Relaxed point defects in CaPbSn2O6 (Pmc21)

Each is one defect in a periodic cell, named by the atoms that it adds and removes. Nearby atoms may have rearranged, and its site needn't be the most stable one. Unless it was free, the lattice is the bulk crystal's, which may come from another functional.

O in place of one Sn atom (Ca8O49Pb8Sn15, charge -3, atomic moments summing to 0.9 μB), loosely relaxed in r2SCAN:
80
Lattice="0 11.2851 0 -8.0576 5.6425 -5.7057 -8.0576 5.6425 5.7057" pbc="T T T"
Ca -8.093 15.471 -5.391
Ca -7.784 9.773 -5.305
O -6.429 8.045 -4.104
O -9.525 8.27 -4.061
O -6.494 13.852 -4.058
O -9.581 13.854 -4.045
O -8.229 10.604 -3.184
O -8.021 16.033 -3.03
Pb -4.475 7.463 -2.882
Sn -10.018 15.531 -2.863
Sn -6.042 15.493 -2.852
O -12.124 9.344 -2.771
Sn -10.166 9.833 -2.836
O -12.069 15.216 -2.763
Ca -7.947 7.155 -2.535
Ca -7.98 12.843 -2.503
O -7.314 10.109 -2.248
O -10.164 17.25 -1.754
O -5.781 5.832 -1.65
O -10.348 11.5 -1.639
O -5.787 11.672 -1.566
O -9.516 8.692 -1.257
O -9.609 14.296 -1.253
O -6.489 14.378 -1.176
O -6.174 8.513 -1.089
Pb -4.345 9.9 -0.436
Pb -3.95 4.31 -0.233
O -8.01 6.519 -0.158
O -8.051 12.22 -0.163
O -12.051 18.674 -0.19
Sn -14.168 18.365 -0.058
Sn -1.966 1.4 0.014
Sn -1.969 7.045 -0.007
Sn -9.992 7.064 -0.008
Sn -14.14 12.606 -0.037
Sn -10.028 12.7 0.048
Sn -6.04 6.96 0.126
O -3.974 7.416 0.135
Pb -12.027 9.911 0.061
Sn -6.059 12.759 0.085
O -12.067 12.998 0.113
Ca -7.987 9.867 0.189
O -3.993 13.142 0.151
Pb -12.147 15.529 0.179
Ca -8.097 15.474 0.239
O -13.882 16.74 1.047
O -13.908 10.893 1.086
O -5.858 10.934 1.106
O -10.195 10.977 1.131
O -2.202 10.986 1.121
O -10.171 16.641 1.074
O -5.689 5.269 1.168
O -2.377 5.39 1.223
O -9.582 8.265 1.591
O -9.534 13.924 1.616
O -6.53 13.858 1.706
O -6.417 8.13 1.775
O -7.987 16.122 2.634
O -12.071 9.445 2.706
O -8.045 10.34 2.653
O -11.922 15.392 2.694
Pb -12.31 17.918 2.66
Pb -3.948 7.087 2.76
Pb -3.991 12.531 2.808
Sn -10.037 9.87 2.862
Sn -6.068 9.851 2.871
Sn -9.921 15.542 2.875
Sn -6.065 15.489 2.89
Ca -8.128 7.153 3.127
Ca -8.112 12.663 3.114
O -5.925 11.637 3.88
O -10.267 17.275 3.95
O -5.694 5.89 3.985
O -10.35 11.534 4.008
O -9.596 8.713 4.523
O -6.433 8.682 4.518
O -9.556 14.32 4.479
O -6.559 14.365 4.521
O -8.057 6.471 5.423
O -8.089 12.113 5.503

O in place of one Sn atom (Ca8O49Pb8Sn15, charge -5, atomic moments summing to 0.9 μB), loosely relaxed in r2SCAN:
80
Lattice="0 11.2851 0 -8.0576 5.6425 -5.7057 -8.0576 5.6425 5.7057" pbc="T T T"
Ca -8.092 15.494 -5.468
Ca -7.774 9.831 -5.101
O -6.448 8.016 -4.199
O -9.513 8.227 -4.15
O -9.544 13.865 -4.108
O -6.529 13.867 -4.108
O -8.056 16.104 -3.096
Pb -4.568 7.439 -2.915
Sn -10.083 9.841 -2.931
O -8.171 10.346 -2.873
Sn -10.023 15.51 -2.941
Sn -6.068 15.502 -2.924
O -12.086 15.136 -2.825
Ca -7.931 7.214 -2.589
Ca -7.942 12.589 -2.597
O -10.312 17.191 -1.776
O -5.783 5.749 -1.659
O -13.551 11.345 -1.602
O -10.296 11.41 -1.553
O -6.117 8.305 -1.489
O -5.853 11.591 -1.513
O -9.667 8.575 -1.35
O -9.6 14.333 -1.298
O -6.519 14.358 -1.269
O -14.382 14.51 -1.095
Pb -4.468 9.921 -0.472
Pb -4.049 4.455 -0.32
O -8.046 6.616 -0.19
Ca -8.26 10.038 -0.249
Sn -14.169 12.642 -0.153
Sn -1.987 1.444 -0.055
O -8.037 12.298 -0.148
O -12.08 13.1 -0.06
Sn -14.179 18.371 -0.091
O -12.096 18.673 -0.146
Sn -10.058 7.075 -0.036
Sn -1.981 7.063 -0.044
Pb -12.034 9.958 -0.02
Sn -10.044 12.776 0.007
Sn -6.029 12.851 0.032
Pb -12.277 15.555 -0.045
O -3.971 13.282 0.068
Sn -6.13 7.201 0.223
O -4.016 7.407 0.194
Ca -8.042 15.55 0.196
O -6.375 9.347 0.691
O -5.819 5.275 1.049
O -13.927 10.918 1.021
O -2.306 5.397 1.139
O -2.246 11.034 1.086
O -10.247 11.077 1.125
O -10.128 16.696 1.083
O -13.929 16.79 1.097
O -5.418 11.44 1.393
O -9.604 8.366 1.487
O -9.52 13.963 1.574
O -6.577 13.958 1.634
O -6.283 7.585 2.289
O -8.045 10.432 2.634
O -11.968 15.418 2.648
Pb -12.386 17.847 2.639
O -12.072 9.461 2.687
Sn -6.131 9.756 2.699
O -8.019 16.109 2.682
O -4.039 3.672 2.805
Pb -3.96 7.079 2.757
Sn -10.036 9.923 2.814
Pb -4.033 12.539 2.763
Sn -9.978 15.526 2.83
Sn -6.069 15.533 2.818
Ca -8.376 7.084 2.999
Ca -8.092 12.699 3.059
O -5.793 11.572 3.921
O -10.324 17.26 3.93
O -10.349 11.591 3.965
O -9.569 8.702 4.409
O -9.573 14.325 4.448
O -6.554 14.336 4.436
O -8.063 6.472 5.28
O -8.085 12.132 5.462

Ca in place of one O atom (Ca9O47Pb8Sn16, charge +2), loosely relaxed in r2SCAN:
80
Lattice="0 11.2851 0 -8.0576 5.6425 -5.7057 -8.0576 5.6425 5.7057" pbc="T T T"
Ca -8.003 15.46 -5.391
Ca -7.875 9.824 -5.34
O -6.411 8.215 -4.108
O -9.54 13.873 -4.069
O -9.645 8.18 -3.999
O -6.463 13.86 -4.028
O -7.995 16.064 -3.051
O -8.012 10.362 -2.945
Sn -9.929 15.496 -2.896
O -4.03 3.844 -2.781
Sn -9.979 9.852 -2.793
Pb -12.073 12.645 -2.836
Sn -6.07 15.485 -2.801
Pb -4.053 6.864 -2.573
Ca -8.027 7.093 -2.534
Sn -6.078 9.858 -2.482
Ca -8.046 12.719 -2.528
O -5.989 11.777 -1.689
O -10.198 17.199 -1.734
O -5.813 5.886 -1.615
O -13.71 11.47 -1.614
O -10.333 11.473 -1.6
O -9.663 8.657 -1.158
O -9.646 14.315 -1.246
O -6.487 14.408 -1.124
O -6.765 8.572 -1.035
Pb -12.132 16.198 -0.872
O -8.09 6.37 -0.063
O -4.019 7.413 -0.097
O -12.093 13.111 -0.106
O -12.068 18.549 -0.141
Sn -1.91 1.418 0.007
Pb -3.981 4.264 0.017
Pb -12.064 9.921 -0.025
O -8.127 12.293 -0.042
Sn -14.146 12.65 0.012
Sn -10.088 12.712 0.038
Sn -14.194 18.356 0.016
Sn -9.994 7.033 0.075
Sn -6.138 7.01 0.112
Sn -1.948 7.033 0.072
Pb -3.987 9.937 0.074
Sn -6.114 12.742 0.061
O -4.009 13.012 0.134
Ca -8.199 9.924 0.262
Ca -8.093 15.384 0.251
O -5.944 10.934 1.033
O -2.127 10.979 1.097
O -13.793 16.645 1.061
O -5.654 5.395 1.249
O -13.775 11.011 1.221
O -10.401 11.06 1.248
O -2.243 5.394 1.254
Ca -12.206 14.774 1.348
O -10.527 16.599 1.289
O -6.459 8.144 1.739
O -9.648 8.225 1.676
O -6.498 13.882 1.706
O -9.85 13.978 1.708
O -4.013 9.622 2.605
O -8.127 10.391 2.626
Pb -3.929 12.8 2.599
O -7.953 16.156 2.619
Pb -12.196 18.238 2.718
O -3.991 3.82 2.807
Sn -6.179 9.861 2.77
Sn -10.056 9.828 2.915
Sn -6.041 15.503 2.902
Sn -9.801 15.616 2.985
Ca -8.087 12.689 3.114
Ca -8.04 7.188 3.151
O -5.894 11.595 3.882
O -10.373 17.238 4.015
O -10.338 11.507 4.085
O -9.554 8.696 4.547
O -6.449 8.689 4.453
O -9.577 14.33 4.517
O -6.516 14.341 4.52
O -8.027 6.457 5.438
O -8.071 12.127 5.498

Ca in place of one O atom (Ca9O47Pb8Sn16, charge +4), loosely relaxed in r2SCAN:
80
Lattice="0 11.2851 0 -8.0576 5.6425 -5.7057 -8.0576 5.6425 5.7057" pbc="T T T"
Ca -8.112 9.806 -5.518
Ca -7.981 15.474 -5.398
O -9.562 13.877 -4.075
O -9.606 8.239 -4.047
O -6.339 8.32 -3.986
O -6.448 13.863 -4.037
O -8.242 10.584 -3.143
O -8.031 16.034 -3.039
Sn -9.974 15.487 -2.91
O -4.03 4.089 -2.8
Sn -10.095 9.85 -2.804
Sn -6.099 15.478 -2.812
Pb -4.021 6.593 -2.707
Sn -6.459 9.968 -2.726
Ca -8.045 7.046 -2.551
Ca -8.087 12.85 -2.547
O -5.794 11.542 -1.675
O -10.272 17.161 -1.694
O -5.856 5.855 -1.599
O -13.704 11.47 -1.579
O -10.473 11.455 -1.567
O -9.612 8.662 -1.198
O -6.594 8.688 -1.193
O -9.639 14.319 -1.237
O -6.5 14.293 -1.208
Pb -12.087 16.027 -0.773
O -8.099 12.179 -0.173
O -8.074 6.462 -0.135
O -4.024 7.486 -0.069
Pb -4.029 9.967 -0.063
Sn -1.937 1.401 0.029
Pb -4.028 4.239 -0.002
Pb -12.082 9.94 -0.034
Sn -14.117 12.709 0.025
Sn -10.058 12.708 0.025
Sn -6.118 12.69 0.03
O -12.082 18.54 -0.017
Sn -10.009 7.044 0.053
Sn -6.089 7.048 0.062
Sn -1.967 7.048 0.066
O -4.025 12.984 0.087
O -12.085 13.183 0.062
Sn -14.16 18.332 0.052
Ca -8.015 15.443 0.192
Ca -8.142 9.838 0.306
O -5.839 10.964 1.098
O -2.22 10.965 1.105
O -5.637 5.431 1.248
O -13.804 11.081 1.249
O -2.424 5.437 1.258
O -10.365 11.083 1.258
O -13.652 16.601 1.358
O -10.52 16.606 1.364
O -6.543 8.23 1.632
Ca -12.085 14.757 1.584
O -9.656 8.227 1.664
O -6.504 13.877 1.662
O -9.776 13.969 1.714
Pb -4.027 12.696 2.602
O -7.874 16.224 2.565
O -4.031 9.604 2.715
O -8.079 10.391 2.668
O -4.03 3.747 2.832
Pb -4.027 6.963 2.783
Sn -6.139 9.845 2.793
Pb -12.088 18.291 2.75
Sn -10.013 9.83 2.894
Sn -6.02 15.495 2.902
Sn -9.656 15.61 2.983
Ca -8.014 7.205 3.155
Ca -8.059 12.69 3.156
O -5.841 11.527 4.012
O -10.34 17.17 4.037
O -10.257 11.477 4.12
O -9.611 8.64 4.493
O -6.478 8.682 4.473
O -9.527 14.324 4.51
O -6.511 14.306 4.506
O -8.017 6.523 5.525
O -8.042 12.109 5.572

Ca in place of one O atom (Ca9O47Pb8Sn16, charge +3, atomic moments summing to 0.7 μB), loosely relaxed in r2SCAN:
80
Lattice="0 11.2851 0 -8.0576 5.6425 -5.7057 -8.0576 5.6425 5.7057" pbc="T T T"
Ca -8.014 9.798 -5.429
Ca -7.983 15.482 -5.4
O -6.365 8.29 -4.053
O -9.554 13.861 -4.059
O -9.613 8.21 -4.022
O -6.443 13.869 -4.026
O -8.021 16.05 -3.052
O -8.12 10.468 -3.041
Sn -9.957 15.487 -2.912
O -4.031 4.061 -2.774
Sn -10.036 9.845 -2.796
Sn -6.095 15.488 -2.802
Pb -4.035 6.684 -2.665
Sn -6.259 9.918 -2.66
Ca -8.037 7.065 -2.535
Ca -8.048 12.782 -2.543
O -5.872 11.665 -1.692
O -10.241 17.174 -1.717
O -5.862 5.885 -1.616
O -13.714 11.465 -1.597
O -10.424 11.45 -1.586
O -9.63 8.656 -1.175
O -9.645 14.316 -1.243
O -6.505 14.346 -1.168
O -6.658 8.636 -1.134
Pb -12.102 16.121 -0.824
O -8.084 6.427 -0.099
O -4.022 7.438 -0.074
O -8.106 12.218 -0.14
O -12.078 18.53 -0.092
Sn -1.929 1.411 0.027
Pb -4.01 4.256 0.015
Pb -12.077 9.94 -0.028
Pb -4.025 9.938 -0.012
Sn -14.129 12.687 0.014
Sn -10.06 12.699 0.02
Sn -6.118 12.715 0.042
O -12.086 13.125 -0.033
Sn -10.004 7.042 0.066
Sn -6.111 7.033 0.08
Sn -1.955 7.039 0.073
O -4.02 13.013 0.117
Sn -14.174 18.337 0.052
Ca -8.068 15.42 0.238
Ca -8.151 9.868 0.289
O -5.894 10.956 1.071
O -2.174 10.96 1.087
O -5.671 5.41 1.25
O -13.804 11.053 1.231
O -10.37 11.067 1.245
O -2.336 5.409 1.259
O -13.715 16.635 1.251
O -10.516 16.613 1.325
Ca -12.1 14.747 1.441
O -9.669 8.228 1.68
O -6.531 8.202 1.666
O -6.5 13.87 1.689
O -9.796 13.97 1.696
O -8.096 10.397 2.648
Pb -4.004 12.748 2.604
O -7.934 16.169 2.616
O -4.029 9.612 2.657
Pb -12.119 18.275 2.74
O -4.016 3.782 2.812
Pb -4.019 6.973 2.823
Sn -6.157 9.85 2.783
Sn -10.024 9.839 2.909
Sn -6.041 15.495 2.906
Sn -9.759 15.6 3.002
Ca -8.039 7.181 3.152
Ca -8.072 12.693 3.157
O -5.872 11.551 3.964
O -10.338 17.23 4.022
O -10.265 11.516 4.093
O -9.593 8.681 4.532
O -6.47 8.679 4.459
O -9.53 14.32 4.531
O -6.507 14.312 4.519
O -8.021 6.51 5.494
O -8.05 12.106 5.567

Ca in place of one O atom (Ca9O47Pb8Sn16, charge +1, atomic moments summing to 0.8 μB), loosely relaxed in r2SCAN:
80
Lattice="0 11.2851 0 -8.0576 5.6425 -5.7057 -8.0576 5.6425 5.7057" pbc="T T T"
Ca -7.964 15.489 -5.41
Ca -7.854 9.783 -5.338
O -6.409 8.211 -4.094
O -9.628 8.207 -4.001
O -9.538 13.853 -4.037
O -6.449 13.86 -4.032
O -7.979 16.069 -3.071
O -8.031 10.391 -2.952
Sn -9.919 15.504 -2.922
Sn -9.996 9.856 -2.794
Pb -12.087 12.642 -2.833
Sn -6.055 15.488 -2.791
O -4.028 3.776 -2.744
Ca -8.024 7.09 -2.551
Pb -4.035 6.959 -2.503
Sn -6.096 9.876 -2.483
Ca -8.029 12.743 -2.537
O -10.197 17.216 -1.797
O -5.946 11.82 -1.721
O -5.776 5.898 -1.616
O -2.3 5.871 -1.609
O -13.737 11.463 -1.606
O -10.405 11.451 -1.586
O -9.671 14.313 -1.269
O -9.662 8.66 -1.167
O -6.526 14.442 -1.102
O -6.783 8.577 -1.033
Pb -12.094 16.17 -0.884
O -12.074 18.551 -0.196
O -8.081 6.368 -0.103
O -4.024 7.432 -0.09
O -8.122 12.229 -0.149
O -12.088 13.131 -0.083
Sn -1.912 1.449 0.018
Pb -4.011 4.267 0.025
Pb -12.07 9.908 -0.038
Sn -14.121 12.658 0.026
Sn -10.079 12.691 0.037
Sn -6.133 12.75 0.042
Sn -14.18 18.331 0.024
Sn -9.991 7.031 0.052
Sn -6.156 7.015 0.113
Sn -1.915 7.027 0.092
Pb -4.01 9.953 0.08
O -4.019 13.016 0.136
Ca -8.212 9.902 0.287
Ca -8.207 15.391 0.317
O -5.961 10.937 1.024
O -2.104 10.96 1.048
O -13.759 16.617 1.042
O -10.444 16.598 1.134
O -13.758 11.001 1.223
O -10.396 11.017 1.229
O -5.695 5.409 1.272
O -2.309 5.423 1.284
Ca -12.181 14.812 1.384
O -9.72 13.903 1.641
O -9.651 8.231 1.669
O -6.507 8.151 1.737
O -6.489 13.858 1.711
O -4.021 9.63 2.558
O -8.133 10.418 2.632
Pb -3.992 12.803 2.617
O -8.036 16.074 2.693
Pb -12.134 18.229 2.703
O -4.019 3.822 2.8
Sn -6.193 9.861 2.774
Sn -10.06 9.838 2.922
Sn -6.089 15.5 2.906
Ca -8.086 12.722 3.141
Sn -9.951 15.556 3.064
Ca -8.085 7.124 3.165
O -5.895 11.592 3.873
O -10.237 17.397 3.964
O -6.432 8.686 4.45
O -6.489 14.318 4.528
O -9.552 8.763 4.585
O -9.441 14.253 4.582
O -8.009 6.506 5.494
O -8.05 12.058 5.548

Ca in place of one Sn atom (Ca9O48Pb8Sn15, charge -2), loosely relaxed in r2SCAN:
80
Lattice="0 11.2851 0 -8.0576 5.6425 -5.7057 -8.0576 5.6425 5.7057" pbc="T T T"
Ca -8.061 15.457 -5.4
Ca -7.991 9.829 -5.348
O -6.524 8.079 -4.099
O -9.621 8.204 -4.041
O -9.615 13.856 -4.035
O -6.505 13.869 -4.05
O -8.185 10.466 -3.076
O -8.062 16.077 -3.05
O -12.095 9.468 -2.841
Sn -10.057 9.876 -2.847
Ca -6.08 9.852 -2.808
O -12.087 15.152 -2.802
Sn -10.028 15.511 -2.841
Sn -6.093 15.513 -2.838
Ca -8.012 12.686 -2.569
Ca -8.016 7.138 -2.537
O -5.802 5.916 -1.696
O -10.376 11.545 -1.656
O -10.289 17.197 -1.702
O -5.77 11.723 -1.63
O -9.621 8.69 -1.2
O -9.618 14.331 -1.212
O -6.502 14.41 -1.16
O -6.509 8.631 -1.024
O -8.069 6.469 -0.152
Pb -4.121 9.932 -0.188
O -8.061 12.17 -0.178
Pb -4.032 4.289 -0.131
Pb -12.052 9.937 -0.078
O -12.069 18.733 -0.093
Sn -1.971 1.404 0.022
Sn -10.021 7.057 0.015
Sn -1.975 7.059 0.011
O -4.019 7.455 -0.002
Sn -14.17 12.651 0
Sn -10.025 12.703 0.021
Sn -6.083 12.742 0.05
O -12.084 13.042 0.033
Pb -12.111 15.551 0.021
Sn -14.151 18.365 -0.027
Sn -6.1 7.028 0.067
O -4.007 13.122 0.096
Ca -8.052 9.842 0.264
Ca -8.086 15.465 0.279
O -13.844 16.724 1.047
O -2.359 5.386 1.145
O -13.885 10.924 1.108
O -5.825 10.983 1.146
O -2.279 10.974 1.134
O -10.282 16.654 1.143
O -5.773 5.336 1.155
O -10.298 11.005 1.165
O -9.6 8.248 1.641
O -9.546 13.879 1.631
O -6.505 13.878 1.679
O -6.45 8.166 1.76
O -8.064 10.389 2.656
O -8.026 16.085 2.655
Pb -12.153 18.202 2.729
Pb -4.019 7.031 2.77
O -12.089 9.456 2.825
Pb -3.997 12.625 2.779
Pb -12.143 12.72 2.759
O -11.914 15.114 2.823
Sn -10.036 9.866 2.877
Sn -6.089 9.867 2.884
Sn -9.96 15.515 2.879
Sn -6.075 15.513 2.875
Ca -8.08 7.114 3.14
Ca -8.06 12.704 3.13
O -5.866 11.622 3.924
O -5.783 5.925 3.991
O -10.324 11.582 3.98
O -10.321 17.237 3.99
O -9.609 8.715 4.528
O -6.49 8.705 4.527
O -9.558 14.333 4.515
O -6.514 14.36 4.507
O -8.083 6.455 5.448
O -8.078 12.15 5.51

Pb in place of one O atom (Ca8O47Pb9Sn16, charge +2), loosely relaxed in r2SCAN:
80
Lattice="0 11.2851 0 -8.0576 5.6425 -5.7057 -8.0576 5.6425 5.7057" pbc="T T T"
Ca -8.078 9.84 -5.531
Ca -8.039 15.457 -5.405
O -9.792 8.259 -4.073
O -6.891 8.271 -4.145
O -9.608 13.899 -4.062
O -6.514 13.9 -4.077
O -8.261 10.579 -3.131
O -8.058 16.055 -3.02
Sn -10.025 15.52 -2.875
O -4.034 3.978 -2.786
Pb -4.028 6.348 -2.788
O -12.09 9.421 -2.754
Sn -10.113 9.902 -2.797
Sn -6.454 9.894 -2.817
Sn -6.153 15.439 -2.81
Ca -8.185 7.081 -2.573
Ca -8.106 12.818 -2.566
O -5.894 11.593 -1.773
O -10.291 17.214 -1.738
O -5.767 5.735 -1.52
O -2.301 5.711 -1.507
O -13.651 11.521 -1.513
O -10.532 11.507 -1.503
O -6.714 8.639 -1.203
O -9.651 8.71 -1.196
O -9.696 14.33 -1.239
O -6.565 14.287 -1.209
Pb -12.092 15.846 -0.404
O -8.11 12.098 -0.256
O -8.046 6.49 -0.173
O -4.026 7.538 -0.092
Pb -12.085 9.902 -0.089
O -4.028 12.879 -0.101
Sn -1.922 1.383 -0.015
Pb -4.029 4.214 0.044
Sn -10.014 7.055 0.02
Sn -6.094 7.087 0.03
Sn -1.966 7.085 0.03
Pb -4.031 10.017 0.013
Sn -6.14 12.673 -0.016
Sn -14.161 18.344 0.02
O -12.084 18.629 -0.021
Sn -14.155 12.754 0.086
Sn -10.023 12.754 0.086
Ca -8.059 15.488 0.169
Ca -8.089 9.82 0.3
O -12.087 13.379 0.404
O -5.899 10.963 1.077
O -2.168 10.963 1.083
O -10.311 16.65 1.138
O -13.858 16.655 1.136
O -5.58 5.512 1.293
O -2.481 5.518 1.302
O -13.749 11.13 1.335
O -10.419 11.124 1.338
O -9.601 8.258 1.627
O -6.503 8.251 1.648
O -9.221 13.914 1.56
O -6.317 13.889 1.643
Pb -12.094 14.648 2.479
O -4.033 9.647 2.634
O -7.856 16.221 2.568
Pb -4.03 7.016 2.729
O -8.059 10.413 2.687
Pb -4.031 12.676 2.661
Sn -6.095 9.88 2.829
Pb -12.087 18.244 2.822
Sn -6.006 4.261 2.907
Sn -9.964 9.792 2.897
Sn -9.66 15.531 2.886
Ca -8.001 7.173 3.143
Ca -7.92 12.725 3.13
O -10.236 17.208 3.945
O -5.825 11.58 3.967
O -9.552 8.63 4.487
O -6.426 8.693 4.47
O -9.406 14.274 4.496
O -6.473 14.355 4.51
O -8.013 6.449 5.453
O -8.074 12.13 5.534

Pb in place of one O atom (Ca8O47Pb9Sn16, charge +4), loosely relaxed in r2SCAN:
80
Lattice="0 11.2851 0 -8.0576 5.6425 -5.7057 -8.0576 5.6425 5.7057" pbc="T T T"
Ca -8.081 9.841 -5.516
Ca -8.026 15.456 -5.397
O -9.612 8.253 -4.054
O -9.6 13.904 -4.089
O -6.468 8.33 -4.048
O -6.48 13.889 -4.047
O -8.265 10.602 -3.098
O -8.058 16.042 -3.029
Sn -10.003 15.495 -2.886
O -4.032 4.054 -2.782
Sn -10.107 9.856 -2.8
Sn -6.127 15.47 -2.817
Pb -4.024 6.476 -2.655
Sn -6.464 9.999 -2.743
Ca -8.058 7.063 -2.558
Ca -8.098 12.869 -2.577
O -5.736 11.522 -1.659
O -2.35 11.504 -1.65
O -5.871 5.82 -1.584
O -13.652 11.467 -1.556
O -10.297 17.142 -1.65
O -10.535 11.451 -1.543
O -9.607 8.673 -1.202
O -6.568 8.689 -1.229
O -9.645 14.297 -1.242
O -6.524 14.286 -1.212
Pb -12.085 16.02 -0.631
O -8.046 6.507 -0.161
O -8.08 12.134 -0.22
O -4.027 7.447 -0.147
Pb -4.031 9.991 -0.086
Sn -1.943 1.407 0.027
Pb -4.031 4.221 0.037
Sn -9.988 7.07 0.049
Pb -12.084 9.949 -0.033
Sn -14.158 12.691 0.018
Sn -10.022 12.691 0.018
Sn -6.118 12.698 0.029
Sn -14.184 18.354 0.049
O -12.083 18.502 0.02
Sn -6.084 7.062 0.051
Sn -1.975 7.061 0.054
O -4.028 12.997 0.083
O -12.088 13.182 0.156
Ca -8.053 15.482 0.194
Ca -8.099 9.822 0.31
O -5.822 10.997 1.134
O -2.244 10.998 1.141
O -5.63 5.46 1.268
O -2.438 5.467 1.279
O -13.819 11.084 1.257
O -10.352 11.081 1.262
O -13.847 16.684 1.298
O -10.323 16.69 1.302
O -6.508 8.257 1.619
O -9.625 8.253 1.653
O -6.501 13.891 1.657
O -9.656 13.976 1.653
Pb -12.092 14.604 1.776
Pb -4.028 12.668 2.607
O -7.857 16.236 2.612
Pb -4.03 6.975 2.749
O -8.056 10.402 2.681
Pb -12.091 18.302 2.739
O -4.032 3.74 2.831
O -4.033 9.613 2.83
Sn -6.114 9.854 2.82
Sn -6.012 4.215 2.906
Sn -9.988 9.822 2.889
Sn -9.661 15.638 2.964
Ca -8.004 7.22 3.125
Ca -8.047 12.707 3.148
O -10.25 11.438 4.137
O -5.818 11.511 4.053
O -9.591 8.629 4.486
O -6.479 8.659 4.468
O -9.555 14.324 4.475
O -6.514 14.316 4.506
O -8.041 6.477 5.481
O -8.073 12.152 5.546

Pb in place of one O atom (Ca8O47Pb9Sn16, charge -2), relaxed in r2SCAN:
80
Lattice="0 11.2851 0 -8.0576 5.6425 -5.7057 -8.0576 5.6425 5.7057" pbc="T T T"
Ca -7.962 9.871 -5.444
Ca -8.001 15.497 -5.332
O -6.779 8.195 -4.121
O -9.686 8.237 -4.001
O -9.643 13.879 -4
O -6.506 13.852 -4.032
O -8.151 10.534 -3.106
O -8.048 15.982 -2.973
O -12.09 9.498 -2.824
Sn -10.05 9.891 -2.836
Pb -12.086 12.683 -2.817
Sn -6.088 15.429 -2.791
Sn -10.041 15.548 -2.844
O -4.034 3.547 -2.689
Sn -6.326 9.957 -2.663
Ca -8.051 7.041 -2.545
Ca -8.098 12.813 -2.543
O -10.16 17.324 -1.837
O -10.299 11.554 -1.681
O -5.909 11.778 -1.733
O -5.89 5.901 -1.642
O -9.655 8.767 -1.173
O -9.71 14.349 -1.211
O -6.749 8.689 -1.087
O -6.553 14.407 -1.101
O -8.07 12.141 -0.245
O -12.088 12.827 -0.155
Pb -12.091 15.704 -0.201
O -8.042 6.523 -0.141
Pb -12.081 9.993 -0.146
O -12.086 18.752 -0.138
Sn -1.937 1.447 0.042
Pb -4.027 4.24 0
Sn -10.006 7.097 -0.027
Pb -4.028 9.937 0.026
Sn -6.121 12.734 0.043
Sn -14.169 18.384 -0.028
Sn -6.096 7.089 0.055
Sn -1.964 7.089 0.057
O -4.028 7.471 0.051
Sn -14.166 12.7 0.061
Sn -10.009 12.706 0.061
O -4.027 13.038 0.133
Ca -8.159 15.516 0.259
Ca -8.121 9.863 0.376
O -13.925 16.695 1.007
O -10.257 16.693 1.009
O -13.977 10.914 1.144
O -10.197 10.924 1.148
O -5.925 10.968 1.08
O -2.138 10.972 1.082
O -5.721 5.4 1.188
O -2.342 5.409 1.198
O -9.336 13.849 1.585
O -9.61 8.217 1.669
O -6.468 8.227 1.708
O -6.425 13.871 1.711
Pb -12.091 14.626 2.362
O -4.03 9.603 2.551
O -7.965 16.177 2.602
Pb -12.091 18.127 2.639
O -8.067 10.343 2.732
Pb -12.083 11.99 2.784
Pb -4.03 12.688 2.79
Sn -6.068 4.25 2.87
Sn -10.03 9.787 2.918
Sn -6.077 9.905 2.862
Sn -9.796 15.605 3.033
Ca -8.014 7.172 3.165
Ca -8.061 12.689 3.161
O -5.955 11.686 3.867
O -5.815 5.92 4.019
O -10.211 17.423 3.968
O -10.229 11.53 4.077
O -6.415 8.704 4.493
O -6.477 14.408 4.529
O -9.564 8.761 4.604
O -9.392 14.337 4.617
O -8.049 6.491 5.461
O -8.077 12.169 5.563

Pb in place of one O atom (Ca8O47Pb9Sn16, charge +3, atomic moments summing to 0.8 μB), loosely relaxed in r2SCAN:
80
Lattice="0 11.2851 0 -8.0576 5.6425 -5.7057 -8.0576 5.6425 5.7057" pbc="T T T"
Ca -8.044 9.834 -5.504
Ca -8.035 15.451 -5.407
O -9.703 8.24 -4.052
O -6.68 8.28 -4.09
O -9.572 13.894 -4.071
O -6.483 13.901 -4.057
O -8.266 10.574 -3.093
O -8.047 16.065 -3.039
Sn -10.001 15.501 -2.898
O -4.033 3.964 -2.772
O -12.09 9.378 -2.799
Sn -10.115 9.871 -2.793
Sn -6.449 9.953 -2.762
Sn -6.132 15.464 -2.801
Pb -4.027 6.476 -2.72
Ca -8.116 7.081 -2.567
Ca -8.078 12.836 -2.562
O -5.855 11.605 -1.742
O -10.296 17.17 -1.705
O -2.296 5.749 -1.515
O -5.768 5.769 -1.526
O -13.629 11.462 -1.502
O -10.547 11.452 -1.495
O -9.663 14.302 -1.254
O -9.616 8.679 -1.2
O -6.62 8.665 -1.206
O -6.552 14.302 -1.194
Pb -12.087 15.993 -0.601
O -8.03 6.496 -0.187
O -8.096 12.113 -0.22
Pb -4.03 10.003 -0.125
Sn -1.932 1.396 0.007
Pb -4.032 4.225 0.031
Sn -9.987 7.063 0.033
O -4.027 7.539 -0.046
Pb -12.085 9.92 -0.038
Sn -14.158 12.715 0.05
Sn -6.13 12.686 0.009
O -4.028 12.934 -0.023
Sn -14.187 18.348 0.034
O -12.083 18.51 0.001
Sn -6.08 7.073 0.056
Sn -1.98 7.07 0.056
Sn -10.02 12.718 0.052
Ca -8.085 15.482 0.199
Ca -8.097 9.816 0.302
O -12.086 13.285 0.256
O -5.846 10.953 1.077
O -2.22 10.953 1.083
O -13.93 16.656 1.185
O -10.237 16.657 1.187
O -5.592 5.493 1.306
O -2.473 5.499 1.314
O -13.742 11.12 1.321
O -10.425 11.118 1.324
O -6.54 8.245 1.639
O -9.632 8.263 1.644
O -9.422 13.925 1.613
O -6.401 13.872 1.664
Pb -12.099 14.736 1.981
Pb -4.032 12.665 2.608
O -7.854 16.212 2.615
O -8.068 10.421 2.671
Pb -4.03 6.99 2.76
O -4.033 9.632 2.78
Sn -6.117 9.859 2.807
Pb -12.089 18.316 2.776
Sn -6.005 4.23 2.914
Sn -9.985 9.817 2.906
Sn -9.675 15.586 2.933
Ca -8.034 7.189 3.143
Ca -7.99 12.722 3.138
O -5.819 11.536 4
O -10.283 17.22 3.971
O -9.563 8.644 4.502
O -6.457 8.662 4.455
O -9.511 14.301 4.492
O -6.507 14.323 4.509
O -8.026 6.46 5.483
O -8.09 12.138 5.52
